Relaxed point defects in C2B5N5 (Pmma)

Each is one defect in a periodic cell, named by the atoms that it adds and removes. Nearby atoms may have rearranged, and its site needn't be the most stable one. Unless it was free, the lattice is the bulk crystal's, which may come from another functional.

N in place of one B atom (B119C48N121, charge +1, atomic moments summing to 0.7 μB), loosely relaxed in r2SCAN+rVV10:
288
Lattice="-6.572 0 8.6348 -6.572 0 -8.6348 0 -22.4636 0" pbc="T T T"
B -4.941 -18.739 -6.48
B -4.937 -16.235 -6.457
B -4.932 -13.738 -6.459
B -4.929 -11.236 -6.457
B -4.927 -8.733 -6.456
B -4.925 -6.229 -6.455
C -8.217 -21.249 -6.431
B -4.923 -3.723 -6.448
C -8.211 -1.216 -6.432
N -8.219 -20.01 -5.769
N -8.22 -17.494 -5.775
N -8.218 -14.985 -5.775
N -8.215 -12.482 -5.776
N -8.212 -9.98 -5.776
N -8.211 -7.477 -5.776
N -8.209 -4.968 -5.777
N -8.207 -2.452 -5.77
C -8.213 0 -5.688
C -4.938 -21.242 -5.136
C -4.929 -1.211 -5.111
N -4.941 -18.733 -5.049
N -4.937 -16.234 -5.024
N -4.931 -13.736 -5.02
N -4.929 -11.235 -5.018
N -4.928 -8.734 -5.016
N -4.926 -6.236 -5.015
N -4.923 -3.745 -5.015
C -4.934 -22.458 -4.417
B -8.224 -19.971 -4.319
B -4.94 -19.974 -4.329
B -8.225 -17.472 -4.336
B -4.939 -17.481 -4.315
B -8.221 -14.978 -4.335
B -4.934 -14.981 -4.301
B -8.217 -12.48 -4.336
B -4.931 -12.484 -4.298
B -8.214 -9.981 -4.337
B -4.93 -9.985 -4.297
B -8.212 -7.484 -4.336
B -4.928 -7.486 -4.295
B -8.209 -4.99 -4.338
B -4.925 -4.992 -4.294
B -8.207 -2.493 -4.32
B -4.926 -2.497 -4.314
C -8.214 0 -4.233
N -8.229 -18.719 -3.619
N -8.226 -16.228 -3.616
N -8.22 -13.731 -3.617
N -8.217 -11.231 -3.618
N -8.215 -8.731 -3.618
N -8.212 -6.234 -3.618
N -8.208 -3.744 -3.62
C -8.22 -21.252 -3.525
C -8.209 -1.211 -3.526
C -4.933 -22.459 -2.96
N -4.939 -20.011 -2.881
N -4.938 -17.503 -2.876
N -4.935 -14.991 -2.863
N -4.932 -12.486 -2.859
N -4.932 -9.982 -2.856
N -4.93 -7.478 -2.855
N -4.927 -4.968 -2.855
N -4.927 -2.452 -2.867
C -4.936 -21.247 -2.214
B -8.227 -18.745 -2.184
B -8.225 -16.236 -2.177
B -8.22 -13.732 -2.177
B -8.217 -11.231 -2.178
B -8.215 -8.729 -2.178
B -8.211 -6.226 -2.178
B -8.208 -3.718 -2.185
C -4.93 -1.214 -2.211
C -8.222 -21.25 -2.114
C -1.648 -21.249 -2.115
B -4.938 -18.749 -2.144
B -11.513 -16.252 -2.137
B -4.936 -16.243 -2.149
B -11.507 -13.745 -2.139
B -4.933 -13.737 -2.14
B -11.503 -11.238 -2.138
B -4.932 -11.234 -2.138
B -11.502 -8.731 -2.137
B -4.931 -8.731 -2.136
B -11.498 -6.222 -2.136
B -4.929 -6.226 -2.135
B -11.494 -3.709 -2.128
B -4.926 -3.717 -2.131
C -8.211 -1.216 -2.115
C -1.647 -1.216 -2.114
N -8.235 -20.009 -1.451
N -1.642 -20.009 -1.451
N -8.231 -17.495 -1.458
N -1.65 -17.494 -1.458
N -8.223 -14.986 -1.458
N -1.649 -14.985 -1.458
N -8.218 -12.482 -1.459
N -1.646 -12.482 -1.459
N -8.216 -9.98 -1.459
N -1.645 -9.98 -1.459
N -8.214 -7.476 -1.459
N -1.645 -7.477 -1.459
N -8.21 -4.968 -1.459
N -1.644 -4.969 -1.459
N -8.211 -2.453 -1.452
N -1.644 -2.454 -1.453
C -8.217 0 -1.371
C -1.647 0 -1.371
C -4.935 -21.251 -0.802
C -11.51 -21.212 -0.758
C -11.498 -1.181 -0.785
C -4.928 -1.207 -0.798
N -11.516 -18.791 -0.677
N -4.937 -18.721 -0.708
N -11.513 -16.273 -0.699
N -4.935 -16.234 -0.708
N -11.508 -13.754 -0.7
N -4.932 -13.736 -0.7
N -11.504 -11.243 -0.699
N -4.931 -11.234 -0.698
N -11.502 -8.735 -0.697
N -4.931 -8.732 -0.696
N -11.499 -6.23 -0.697
N -4.928 -6.233 -0.695
N -11.494 -3.73 -0.693
N -4.925 -3.742 -0.695
C -4.931 -22.46 -0.09
C -11.504 -22.445 -0.062
N -11.518 -20.027 -0.018
B -8.226 -19.971 -0.001
B -4.936 -19.972 -0.006
B -1.65 -19.971 -0.001
B -11.514 -17.508 0.034
B -8.226 -17.471 -0.018
B -4.936 -17.477 0.012
B -1.651 -17.471 -0.019
B -11.509 -15.003 0.018
B -8.219 -14.977 -0.018
B -4.932 -14.984 0.016
B -1.649 -14.977 -0.018
B -11.505 -12.494 0.018
B -8.215 -12.479 -0.019
B -4.93 -12.484 0.02
B -1.645 -12.48 -0.019
B -11.502 -9.988 0.019
B -8.213 -9.981 -0.02
B -4.93 -9.983 0.023
B -1.643 -9.981 -0.019
B -11.5 -7.484 0.02
B -8.211 -7.484 -0.019
B -4.928 -7.483 0.024
B -1.643 -7.484 -0.019
B -11.496 -4.984 0.022
B -8.208 -4.99 -0.02
B -4.924 -4.988 0.025
B -1.643 -4.99 -0.02
B -11.495 -2.48 0.006
B -8.209 -2.494 -0.002
B -4.924 -2.488 0.002
B -1.643 -2.494 -0.002
C -8.219 -0.001 0.085
C -1.644 0 0.084
N -8.237 -18.718 0.699
N -1.638 -18.718 0.699
N -8.224 -16.228 0.701
N -1.646 -16.228 0.701
N -8.216 -13.73 0.7
N -1.645 -13.73 0.701
N -8.213 -11.231 0.7
N -1.642 -11.231 0.7
N -8.211 -8.731 0.699
N -1.641 -8.732 0.7
N -8.209 -6.234 0.7
N -1.641 -6.234 0.7
N -8.209 -3.744 0.698
N -1.64 -3.744 0.698
C -8.225 -21.252 0.792
C -1.643 -21.252 0.791
C -8.216 -1.212 0.791
C -1.64 -1.211 0.791
C -4.931 -22.46 1.369
N -11.512 -20.02 1.394
N -4.936 -20.01 1.447
C -11.504 -0.011 1.373
N -11.513 -17.499 1.454
N -4.935 -17.498 1.454
N -11.507 -14.996 1.454
N -4.93 -14.994 1.459
N -11.502 -12.491 1.457
N -4.928 -12.488 1.461
N -11.5 -9.985 1.459
N -4.927 -9.982 1.463
N -11.498 -7.479 1.46
N -4.925 -7.475 1.464
N -11.495 -4.969 1.46
N -4.921 -4.963 1.465
N -11.496 -2.454 1.453
N -4.923 -2.446 1.456
C -11.509 -21.26 2.087
C -4.935 -21.247 2.109
B -8.224 -18.745 2.136
B -1.651 -18.745 2.135
B -8.221 -16.235 2.141
B -1.649 -16.236 2.141
B -8.215 -13.731 2.14
B -1.645 -13.732 2.14
B -8.212 -11.23 2.139
B -1.642 -11.23 2.14
B -8.211 -8.729 2.139
B -1.64 -8.729 2.14
B -8.209 -6.226 2.139
B -1.64 -6.226 2.139
B -8.21 -3.718 2.133
B -1.638 -3.718 2.133
C -11.5 -1.227 2.117
C -4.926 -1.21 2.119
C -8.222 -21.249 2.204
B -4.937 -18.747 2.178
B -4.934 -16.244 2.178
B -4.929 -13.739 2.179
B -4.927 -11.235 2.18
B -4.926 -8.73 2.182
B -4.922 -6.222 2.183
B -4.92 -3.711 2.19
C -8.217 -1.216 2.203
N -8.225 -20.01 2.866
N -8.226 -17.494 2.859
N -8.218 -14.985 2.859
N -8.213 -12.482 2.858
N -8.212 -9.979 2.858
N -8.211 -7.477 2.859
N -8.211 -4.968 2.858
N -8.216 -2.453 2.865
C -8.22 0 2.947
C -4.936 -21.249 3.524
C -4.926 -1.2 3.535
N -4.94 -18.721 3.617
N -4.935 -16.24 3.624
N -4.929 -13.741 3.621
N -4.927 -11.237 3.621
N -4.926 -8.732 3.623
N -4.922 -6.23 3.624
N -4.919 -3.735 3.627
C -4.932 -22.451 4.244
B -8.223 -19.971 4.317
B -4.94 -19.971 4.307
B -8.225 -17.472 4.299
B -4.94 -17.484 4.341
B -8.22 -14.977 4.299
B -4.934 -14.988 4.339
B -8.216 -12.479 4.298
B -4.929 -12.488 4.338
B -8.214 -9.981 4.298
B -4.928 -9.985 4.339
B -8.214 -7.484 4.298
B -4.925 -7.482 4.341
B -8.213 -4.99 4.297
B -4.921 -4.984 4.343
B -8.216 -2.493 4.315
B -4.922 -2.483 4.325
C -8.219 0 4.402
N -8.224 -18.718 5.016
N -8.223 -16.227 5.018
N -8.218 -13.73 5.018
N -8.216 -11.231 5.017
N -8.216 -8.732 5.017
N -8.215 -6.234 5.017
N -8.215 -3.745 5.015
C -8.22 -21.252 5.109
C -8.218 -1.211 5.109
C -4.932 -22.443 5.711
N -4.943 -20.007 5.764
N -4.943 -17.517 5.795
N -4.937 -15.004 5.781
N -4.932 -12.493 5.779
N -4.93 -9.985 5.78
N -4.928 -7.475 5.781
N -4.923 -4.96 5.783
N -4.923 -2.436 5.78
C -4.938 -21.221 6.445
C -4.927 -1.204 6.439
B -4.944 -18.772 6.495
B -8.225 -18.745 6.451
B -8.224 -16.235 6.458
B -8.22 -13.731 6.458
B -8.217 -11.23 6.457
B -8.217 -8.729 6.457
B -8.216 -6.226 6.457
B -8.217 -3.719 6.451

N in place of one C atom (B240C95N241, charge +1), relaxed in r2SCAN+rVV10:
576
Lattice="-13.144 0 8.6348 -13.144 0 -8.6348 0 -22.4636 0" pbc="T T T"
C -11.505 -22.457 -7.263
N -11.507 -20.029 -7.167
N -11.508 -17.507 -7.18
N -11.506 -14.993 -7.181
N -11.504 -12.485 -7.179
N -11.503 -9.979 -7.178
N -11.502 -7.471 -7.179
N -11.502 -4.958 -7.178
N -11.503 -2.437 -7.181
C -11.506 -21.251 -6.522
B -14.795 -18.746 -6.497
B -11.508 -18.748 -6.458
B -14.795 -16.238 -6.489
B -11.508 -16.243 -6.465
B -14.793 -13.733 -6.49
B -11.505 -13.737 -6.462
B -14.791 -11.231 -6.49
B -11.504 -11.232 -6.461
B -14.789 -8.728 -6.49
B -11.503 -8.726 -6.46
B -14.79 -6.223 -6.49
B -11.502 -6.22 -6.461
B -14.79 -3.716 -6.497
B -11.502 -3.713 -6.451
C -11.504 -1.214 -6.53
C -14.787 -21.25 -6.427
C -14.787 -1.213 -6.427
N -14.783 -20.01 -5.764
N -14.793 -17.496 -5.771
N -14.793 -14.987 -5.771
N -14.791 -12.482 -5.771
N -14.789 -9.979 -5.772
N -14.788 -7.475 -5.771
N -14.788 -4.966 -5.771
N -14.785 -2.451 -5.765
C -14.783 0 -5.681
C -18.077 -21.251 -5.114
N -11.506 -21.248 -5.12
C -18.075 -1.212 -5.114
C -11.504 -1.191 -5.117
N -18.079 -18.719 -5.02
N -11.508 -18.75 -5.026
N -18.079 -16.229 -5.022
N -11.508 -16.245 -5.026
N -18.078 -13.731 -5.022
N -11.506 -13.739 -5.022
N -18.076 -11.231 -5.022
N -11.503 -11.234 -5.021
N -18.075 -8.731 -5.022
N -11.503 -8.729 -5.02
N -18.074 -6.234 -5.022
N -11.502 -6.227 -5.021
N -18.073 -3.744 -5.02
N -11.502 -3.729 -5.019
C -11.505 -22.453 -4.417
C -18.075 0 -4.409
B -18.079 -19.972 -4.319
B -14.795 -19.971 -4.313
B -11.507 -19.992 -4.334
B -8.221 -19.971 -4.314
B -18.08 -17.475 -4.303
B -14.798 -17.473 -4.331
B -11.508 -17.487 -4.306
B -8.22 -17.473 -4.331
B -18.079 -14.98 -4.304
B -14.795 -14.979 -4.331
B -11.507 -14.988 -4.306
B -8.219 -14.979 -4.331
B -18.077 -12.481 -4.304
B -14.792 -12.48 -4.331
B -11.505 -12.485 -4.304
B -8.218 -12.481 -4.332
B -18.076 -9.981 -4.304
B -14.79 -9.981 -4.332
B -11.503 -9.982 -4.303
B -8.216 -9.981 -4.332
B -18.074 -7.482 -4.304
B -14.79 -7.482 -4.331
B -11.502 -7.48 -4.303
B -8.214 -7.482 -4.331
B -18.074 -4.988 -4.303
B -14.79 -4.988 -4.332
B -11.502 -4.982 -4.302
B -8.213 -4.988 -4.332
B -18.074 -2.491 -4.319
B -14.79 -2.491 -4.315
B -11.503 -2.482 -4.316
B -8.216 -2.491 -4.315
C -14.782 0 -4.225
C -8.229 0.001 -4.226
N -14.794 -18.719 -3.614
N -8.225 -18.719 -3.614
N -14.795 -16.229 -3.612
N -8.222 -16.229 -3.612
N -14.792 -13.731 -3.612
N -8.219 -13.731 -3.613
N -14.79 -11.231 -3.613
N -8.218 -11.231 -3.613
N -14.789 -8.731 -3.613
N -8.216 -8.731 -3.613
N -14.788 -6.233 -3.612
N -8.215 -6.233 -3.612
N -14.787 -3.743 -3.614
N -8.216 -3.743 -3.614
C -14.78 -21.251 -3.52
C -8.233 -21.25 -3.52
C -14.782 -1.212 -3.52
C -8.226 -1.211 -3.52
C -11.505 -22.453 -2.971
C -18.076 0 -2.953
C -4.935 0 -2.953
N -18.078 -20.011 -2.869
N -11.507 -20.028 -2.896
N -4.937 -20.011 -2.869
N -18.08 -17.496 -2.863
N -11.508 -17.505 -2.872
N -4.937 -17.496 -2.864
N -18.079 -14.987 -2.864
N -11.506 -14.993 -2.868
N -4.935 -14.987 -2.864
N -18.077 -12.483 -2.863
N -11.504 -12.486 -2.864
N -4.933 -12.483 -2.863
N -18.076 -9.98 -2.863
N -11.503 -9.98 -2.863
N -4.932 -9.98 -2.863
N -18.074 -7.476 -2.863
N -11.502 -7.474 -2.863
N -4.93 -7.476 -2.863
N -18.074 -4.967 -2.863
N -11.502 -4.963 -2.865
N -4.93 -4.967 -2.863
N -18.074 -2.452 -2.869
N -4.932 -2.452 -2.869
N -11.503 -2.446 -2.874
C -18.077 -21.25 -2.208
C -11.506 -21.252 -2.213
C -4.936 -21.25 -2.208
B -11.508 -18.752 -2.152
B -21.364 -18.747 -2.179
B -14.796 -18.747 -2.177
B -8.221 -18.747 -2.178
B -21.364 -16.239 -2.172
B -14.796 -16.238 -2.171
B -8.219 -16.239 -2.171
B -21.363 -13.734 -2.172
B -14.793 -13.733 -2.172
B -8.218 -13.734 -2.172
B -21.361 -11.231 -2.173
B -14.791 -11.231 -2.173
B -8.217 -11.231 -2.173
B -21.36 -8.728 -2.173
B -14.79 -8.728 -2.173
B -8.216 -8.728 -2.173
B -21.359 -6.223 -2.173
B -14.79 -6.223 -2.172
B -8.214 -6.223 -2.172
B -21.358 -3.715 -2.18
B -14.789 -3.715 -2.179
B -8.215 -3.715 -2.179
C -18.075 -1.213 -2.208
C -11.504 -1.213 -2.221
C -4.933 -1.213 -2.208
C -21.365 -21.25 -2.109
C -14.785 -21.249 -2.107
C -8.228 -21.249 -2.108
B -18.08 -18.748 -2.138
B -4.937 -18.748 -2.138
B -18.08 -16.239 -2.145
B -11.507 -16.242 -2.15
B -4.936 -16.239 -2.145
B -18.078 -13.734 -2.145
B -11.505 -13.737 -2.147
B -4.934 -13.734 -2.145
B -18.076 -11.231 -2.145
B -11.503 -11.233 -2.145
B -4.932 -11.231 -2.145
B -18.075 -8.728 -2.145
B -11.502 -8.728 -2.144
B -4.931 -8.728 -2.145
B -18.074 -6.223 -2.145
B -11.502 -6.223 -2.145
B -4.93 -6.223 -2.145
B -18.074 -3.715 -2.138
B -11.502 -3.717 -2.138
B -4.931 -3.715 -2.138
C -21.362 -1.213 -2.109
C -14.784 -1.213 -2.108
C -8.224 -1.213 -2.108
N -21.367 -17.496 -1.453
N -14.794 -17.495 -1.453
N -8.222 -17.496 -1.454
N -21.365 -14.987 -1.453
N -14.793 -14.986 -1.453
N -8.22 -14.987 -1.454
N -21.363 -12.483 -1.454
N -14.791 -12.482 -1.454
N -8.219 -12.483 -1.454
N -21.361 -9.98 -1.454
N -14.789 -9.979 -1.454
N -8.217 -9.98 -1.454
N -21.36 -7.476 -1.454
N -14.788 -7.475 -1.454
N -8.216 -7.475 -1.454
N -21.36 -4.967 -1.454
N -14.788 -4.966 -1.454
N -8.216 -4.966 -1.454
N -21.367 -20.01 -1.448
N -14.788 -20.011 -1.447
N -8.227 -20.01 -1.447
N -21.361 -2.452 -1.448
N -14.785 -2.451 -1.448
N -8.221 -2.451 -1.448
C -21.365 0.001 -1.364
C -14.784 0.001 -1.363
C -8.226 0.001 -1.363
C -18.079 -21.251 -0.796
C -11.506 -21.25 -0.808
C -4.935 -21.251 -0.797
C -24.65 -21.249 -0.799
C -24.648 -1.204 -0.794
C -18.076 -1.212 -0.796
C -11.504 -1.208 -0.81
C -4.933 -1.212 -0.797
N -24.652 -18.727 -0.697
N -18.08 -18.719 -0.703
N -11.508 -18.726 -0.719
N -4.937 -18.719 -0.703
N -24.651 -16.235 -0.705
N -18.08 -16.229 -0.705
N -11.506 -16.234 -0.712
N -4.936 -16.229 -0.705
N -24.649 -13.734 -0.704
N -18.078 -13.731 -0.705
N -11.505 -13.734 -0.708
N -4.934 -13.731 -0.705
N -24.647 -11.232 -0.703
N -18.076 -11.231 -0.705
N -11.503 -11.233 -0.705
N -4.932 -11.231 -0.705
N -24.647 -8.729 -0.703
N -18.075 -8.731 -0.705
N -11.502 -8.731 -0.705
N -4.931 -8.731 -0.705
N -24.646 -6.228 -0.703
N -18.074 -6.234 -0.705
N -11.502 -6.232 -0.706
N -4.93 -6.234 -0.705
N -24.646 -3.735 -0.7
N -18.074 -3.744 -0.703
N -11.502 -3.741 -0.706
N -4.93 -3.744 -0.703
C -24.648 -22.454 -0.093
C -18.077 0 -0.091
C -11.504 0 -0.1
C -4.933 0 -0.091
B -24.651 -19.979 -0.005
B -21.366 -19.971 0.001
B -18.08 -19.972 -0.002
B -14.792 -19.971 0.004
B -11.507 -19.972 -0.01
B -8.223 -19.971 0.004
B -4.936 -19.972 -0.002
B -1.651 -19.971 0.001
B -24.652 -17.478 0.012
B -21.366 -17.474 -0.015
B -18.08 -17.475 0.014
B -14.795 -17.474 -0.013
B -11.507 -17.479 0.005
B -8.22 -17.474 -0.013
B -4.936 -17.475 0.014
B -1.651 -17.474 -0.015
B -24.65 -14.983 0.013
B -21.364 -14.98 -0.014
B -18.079 -14.98 0.014
B -14.793 -14.979 -0.013
B -11.505 -14.983 0.01
B -8.219 -14.98 -0.013
B -4.935 -14.98 0.014
B -1.649 -14.979 -0.014
B -24.648 -12.483 0.015
B -21.362 -12.481 -0.014
B -18.077 -12.481 0.014
B -14.791 -12.481 -0.014
B -11.504 -12.483 0.013
B -8.218 -12.481 -0.014
B -4.933 -12.481 0.014
B -1.647 -12.481 -0.014
B -24.647 -9.981 0.016
B -21.361 -9.981 -0.014
B -18.075 -9.981 0.014
B -14.79 -9.981 -0.014
B -11.503 -9.982 0.014
B -8.217 -9.981 -0.014
B -4.931 -9.981 0.014
B -1.646 -9.981 -0.014
B -24.646 -7.48 0.016
B -21.359 -7.482 -0.014
B -18.074 -7.482 0.014
B -14.789 -7.482 -0.014
B -11.502 -7.482 0.014
B -8.215 -7.482 -0.014
B -4.931 -7.482 0.014
B -1.645 -7.482 -0.014
B -24.646 -4.983 0.015
B -21.358 -4.988 -0.015
B -18.074 -4.988 0.015
B -14.789 -4.988 -0.014
B -11.502 -4.988 0.014
B -8.215 -4.988 -0.014
B -4.93 -4.988 0.015
B -1.645 -4.988 -0.015
B -24.647 -2.484 -0.007
B -21.359 -2.491 0.002
B -18.075 -2.491 -0.002
B -14.788 -2.491 0.003
B -11.502 -2.489 -0.009
B -8.218 -2.491 0.003
B -4.931 -2.491 -0.002
B -1.647 -2.492 0.001
C -21.366 0.001 0.091
C -14.786 0.001 0.093
C -8.224 0.001 0.093
C -1.645 0 0.091
N -21.371 -18.719 0.704
N -14.793 -18.719 0.704
N -8.223 -18.719 0.703
N -1.647 -18.719 0.703
N -21.367 -16.229 0.706
N -14.793 -16.229 0.706
N -8.221 -16.229 0.706
N -1.649 -16.229 0.706
N -21.364 -13.731 0.705
N -14.791 -13.731 0.705
N -8.219 -13.731 0.705
N -1.647 -13.731 0.705
N -21.362 -11.231 0.705
N -14.79 -11.231 0.705
N -8.217 -11.231 0.705
N -1.646 -11.231 0.705
N -21.36 -8.731 0.705
N -14.789 -8.731 0.705
N -8.217 -8.731 0.705
N -1.645 -8.731 0.705
N -21.36 -6.233 0.705
N -14.788 -6.233 0.705
N -8.216 -6.233 0.705
N -1.644 -6.233 0.705
N -21.361 -3.743 0.703
N -14.788 -3.743 0.703
N -8.216 -3.743 0.703
N -1.643 -3.743 0.703
C -21.371 -21.251 0.796
C -14.787 -21.251 0.798
C -8.225 -21.251 0.797
C -1.643 -21.251 0.797
C -21.365 -1.211 0.797
C -14.785 -1.212 0.798
C -8.222 -1.211 0.797
C -1.643 -1.212 0.797
N -18.081 -20.011 1.448
N -11.506 -20.011 1.439
N -4.934 -20.011 1.448
N -11.507 -17.499 1.445
N -11.505 -14.99 1.449
N -18.076 -2.452 1.448
N -4.931 -2.452 1.448
N -11.502 -2.449 1.441
C -18.079 0 1.364
C -11.504 0.002 1.354
C -4.933 0 1.364
N -18.081 -17.496 1.454
N -4.936 -17.496 1.454
N -18.079 -14.987 1.454
N -4.934 -14.987 1.454
N -18.077 -12.483 1.454
N -11.504 -12.484 1.453
N -4.933 -12.483 1.454
N -18.076 -9.98 1.454
N -11.503 -9.98 1.454
N -4.932 -9.98 1.454
N -18.074 -7.476 1.454
N -11.502 -7.475 1.454
N -4.93 -7.476 1.454
N -18.074 -4.967 1.454
N -11.502 -4.965 1.452
N -4.93 -4.967 1.454
C -18.08 -21.25 2.109
C -4.933 -21.25 2.109
C -11.505 -21.249 2.101
B -21.367 -18.746 2.138
B -14.794 -18.747 2.139
B -8.221 -18.747 2.139
B -21.365 -16.238 2.145
B -14.794 -16.239 2.146
B -8.22 -16.239 2.146
B -21.363 -13.734 2.145
B -14.792 -13.734 2.145
B -8.218 -13.734 2.145
B -21.361 -11.231 2.145
B -14.79 -11.231 2.145
B -8.217 -11.231 2.145
B -21.36 -8.728 2.145
B -14.789 -8.728 2.145
B -8.216 -8.728 2.145
B -21.358 -6.224 2.145
B -14.789 -6.223 2.145
B -8.215 -6.223 2.145
B -21.358 -3.716 2.138
B -14.789 -3.715 2.139
B -8.215 -3.715 2.139
C -18.077 -1.213 2.109
C -11.503 -1.212 2.101
C -4.931 -1.213 2.109
C -21.371 -21.25 2.207
C -14.789 -21.25 2.209
C -8.223 -21.249 2.209
B -18.081 -18.748 2.179
B -11.507 -18.748 2.173
B -4.936 -18.748 2.179
B -18.08 -16.239 2.172
B -11.506 -16.242 2.167
B -4.936 -16.239 2.172
B -18.078 -13.734 2.172
B -11.504 -13.736 2.17
B -4.934 -13.734 2.172
B -18.076 -11.231 2.172
B -11.503 -11.232 2.172
B -4.932 -11.231 2.172
B -18.075 -8.728 2.172
B -11.503 -8.728 2.173
B -4.931 -8.728 2.172
B -18.074 -6.223 2.173
B -11.502 -6.222 2.173
B -4.93 -6.223 2.173
B -18.074 -3.715 2.18
B -11.502 -3.713 2.177
B -4.93 -3.715 2.18
C -21.365 -1.213 2.208
C -14.787 -1.213 2.209
C -8.22 -1.213 2.209
N -21.377 -20.01 2.87
N -14.791 -20.011 2.87
N -8.222 -20.011 2.87
N -21.37 -17.496 2.864
N -14.793 -17.495 2.864
N -8.221 -17.495 2.864
N -21.365 -14.987 2.864
N -14.792 -14.986 2.864
N -8.219 -14.987 2.864
N -21.363 -12.483 2.863
N -14.79 -12.482 2.864
N -8.218 -12.483 2.863
N -21.361 -9.98 2.863
N -14.789 -9.979 2.864
N -8.217 -9.98 2.863
N -21.36 -7.476 2.863
N -14.788 -7.475 2.864
N -8.216 -7.476 2.864
N -21.359 -4.967 2.864
N -14.788 -4.967 2.864
N -8.216 -4.967 2.864
N -21.365 -2.451 2.87
N -14.788 -2.452 2.87
N -8.218 -2.452 2.87
C -21.371 0.001 2.954
C -14.787 0.001 2.954
C -8.222 0.001 2.954
C -18.081 -21.251 3.521
C -11.505 -21.25 3.513
C -18.078 -1.212 3.521
C -11.503 -1.21 3.514
N -18.082 -18.719 3.615
N -11.507 -18.72 3.609
N -18.08 -16.229 3.612
N -11.506 -16.232 3.608
N -18.078 -13.732 3.612
N -11.504 -13.734 3.611
N -18.076 -11.231 3.613
N -11.503 -11.232 3.613
N -18.075 -8.731 3.613
N -11.503 -8.73 3.614
N -18.074 -6.234 3.612
N -11.502 -6.231 3.613
N -18.075 -3.744 3.615
N -11.502 -3.74 3.612
C -18.079 0 4.226
C -11.504 0.001 4.218
B -18.081 -19.972 4.315
B -14.794 -19.971 4.32
B -11.506 -19.971 4.308
B -8.221 -19.971 4.32
B -18.081 -17.475 4.332
B -14.795 -17.474 4.303
B -11.506 -17.477 4.329
B -8.22 -17.474 4.303
B -18.079 -14.98 4.331
B -14.792 -14.979 4.304
B -11.505 -14.983 4.328
B -8.219 -14.98 4.304
B -18.077 -12.481 4.331
B -14.791 -12.481 4.304
B -11.504 -12.483 4.331
B -8.218 -12.481 4.304
B -18.075 -9.981 4.331
B -14.79 -9.981 4.304
B -11.503 -9.981 4.332
B -8.217 -9.981 4.303
B -18.074 -7.482 4.331
B -14.789 -7.482 4.304
B -11.502 -7.481 4.332
B -8.216 -7.482 4.304
B -18.074 -4.988 4.332
B -14.79 -4.988 4.303
B -11.502 -4.985 4.331
B -8.215 -4.988 4.303
B -18.075 -2.491 4.315
B -14.79 -2.491 4.32
B -11.502 -2.488 4.312
B -8.216 -2.491 4.32
C -14.789 0 4.41
C -8.221 0.001 4.41
N -14.794 -18.719 5.021
N -8.222 -18.719 5.021
N -14.793 -16.229 5.023
N -8.221 -16.229 5.023
N -14.791 -13.731 5.023
N -8.219 -13.731 5.023
N -14.789 -11.231 5.022
N -8.218 -11.231 5.022
N -14.789 -8.731 5.022
N -8.217 -8.731 5.022
N -14.789 -6.233 5.023
N -8.216 -6.233 5.023
N -14.788 -3.744 5.021
N -8.216 -3.743 5.021
C -14.79 -21.251 5.114
C -8.222 -21.251 5.115
C -14.788 -1.212 5.115
C -8.219 -1.211 5.115
C -11.504 -22.46 5.676
N -11.506 -20.011 5.762
N -11.507 -17.5 5.771
N -11.505 -14.99 5.77
N -11.504 -12.484 5.772
N -11.503 -9.979 5.773
N -11.502 -7.473 5.773
N -11.502 -4.962 5.772
N -11.502 -2.446 5.766
C -11.505 -21.248 6.42
C -11.503 -1.208 6.424
C -14.792 -21.25 6.526
B -11.507 -18.751 6.496
B -14.795 -18.747 6.455
B -14.794 -16.238 6.463
B -11.506 -16.242 6.487
B -14.792 -13.734 6.463
B -11.505 -13.737 6.489
B -14.79 -11.231 6.462
B -11.503 -11.232 6.491
B -14.789 -8.728 6.462
B -11.503 -8.727 6.491
B -14.789 -6.223 6.462
B -11.502 -6.22 6.49
B -14.79 -3.715 6.455
B -11.502 -3.71 6.496
C -14.79 -1.213 6.526
N -14.792 -20.011 7.187
N -14.793 -17.495 7.181
N -14.792 -14.986 7.182
N -14.79 -12.482 7.181
N -14.789 -9.979 7.181
N -14.788 -7.475 7.181
N -14.788 -4.967 7.181
N -14.789 -2.452 7.187
C -14.789 0 7.271
